Relaxed structures: F-43m ZnSe(110) on P-4m2 InGaP2(100) [zincblende (110)]

1 cell of ZnSe(110) on 1 of InGaP2(100), with [1-10] along [010]; the film is strained by +1.1% and −0.2% in the plane and −0.4% along its normal. The learned potential PET-MAD placed the film on the substrate, for up to three pairs of terminations. DFT then relaxed up to 6 Å on each side of the interface, with the rest of the substrate held and the rest of the film rigid, and the same atoms of each slab alone.

The interface (6 Ga, 6 In, 12 P, 10 Se and 10 Zn atoms), relaxed in r2SCAN+rVV10:
44
Lattice="3.9847 0 0 0 5.7092 0 0 0 56" pbc="T T F"
P 1.987 3.951 6.994
In 3.978 5.305 7.56
P 0.001 1.534 9.133
Ga 1.994 2.845 9.104
P 1.992 4.134 11.133
In 0.001 5.697 11.165
P 0 1.548 13.134
Ga 1.992 2.855 13.134
In 0 0 15.127
P 1.992 4.161 15.127
P 0 1.548 17.119
Ga 1.992 2.855 17.119
In 0 0 19.111
P 1.992 4.161 19.111
P 0 1.548 21.103
Ga 1.992 2.855 21.103
In 0 0 23.096
P 1.992 4.161 23.096
P 0.002 1.544 25.094
Ga 1.995 2.85 25.075
P 1.996 4.168 27.046
In 0.004 0.011 27.108
Ga 1.999 2.799 28.966
P 0.007 1.519 29.134
Zn 0.008 0.067 30.944
Se 2.001 4.293 30.97
Se 0.009 1.414 32.992
Zn 2.003 2.836 32.963
Se 2.005 4.269 34.944
Zn 0.013 5.69 34.97
Se 0.016 1.416 36.939
Zn 2.008 2.843 36.939
Se 2.008 4.271 38.927
Zn 0.016 5.698 38.927
Se 0.016 1.416 40.915
Zn 2.008 2.843 40.915
Se 2.008 4.271 42.903
Zn 0.016 5.698 42.903
Se 0.017 1.399 44.907
Zn 2.01 2.832 44.863
Se 2.008 4.273 46.857
Zn 0.018 5.705 46.951
Zn 2.005 2.428 48.377
Se 0.015 1.294 49.006

The strained slab of F-43m ZnSe(110) alone (10 Se and 10 Zn atoms), relaxed in r2SCAN+rVV10:
20
Lattice="3.9847 0 0 0 5.7092 0 0 0 32" pbc="T T F"
Se 2.007 4.148 6.915
Zn 0.013 5.282 7.544
Zn 2.01 2.85 8.97
Se 0.016 1.418 9.065
Se 2.009 4.253 11.015
Zn 0.018 5.686 11.056
Se 0.016 1.416 13.018
Zn 2.008 2.843 13.018
Se 2.008 4.271 15.006
Zn 0.016 5.698 15.006
Se 0.016 1.416 16.994
Zn 2.008 2.843 16.994
Se 2.008 4.271 18.982
Zn 0.016 5.698 18.982
Zn 2.01 2.832 20.942
Se 0.017 1.399 20.985
Se 2.008 4.273 22.936
Zn 0.018 5.705 23.03
Zn 2.005 2.428 24.456
Se 0.015 1.294 25.085

The interface (6 Ga, 6 In, 12 P, 10 Se and 10 Zn atoms), relaxed in r2SCAN+rVV10:
44
Lattice="3.9847 0 0 0 5.7092 0 0 0 56" pbc="T T F"
P 3.98 1.449 6.889
Ga 1.989 2.497 7.583
In 0.002 0.016 9.026
P 1.992 4.179 9.201
P 0.002 1.523 11.11
Ga 1.995 2.837 11.174
In 0 0 13.133
P 1.992 4.161 13.133
P 0 1.548 15.125
Ga 1.992 2.855 15.125
In 0 0 17.117
P 1.992 4.161 17.117
P 0 1.548 19.11
Ga 1.992 2.855 19.11
In 0 0 21.102
P 1.992 4.161 21.102
P 0 1.548 23.094
Ga 1.992 2.855 23.094
In 0 0.002 25.09
P 1.991 4.159 25.075
P 0 1.554 27.086
Ga 1.993 2.858 27.06
P 1.991 4.125 29.048
In 3.983 5.632 28.999
Zn 1.987 2.855 31.001
Se 3.98 1.409 31.183
Se 1.989 4.214 33.057
Zn 3.983 5.624 33.124
Se 3.981 1.373 35.071
Zn 1.99 2.793 35.059
Se 1.989 4.216 37.044
Zn 3.981 5.644 37.044
Se 3.981 1.362 39.032
Zn 1.989 2.789 39.032
Se 1.989 4.216 41.02
Zn 3.981 5.644 41.02
Se 3.981 1.362 43.008
Zn 1.989 2.789 43.008
Se 1.99 4.199 45.011
Zn 3.984 5.632 44.968
Se 3.982 1.364 46.962
Zn 1.991 2.796 47.055
Zn 3.979 5.228 48.481
Se 1.988 4.095 49.111
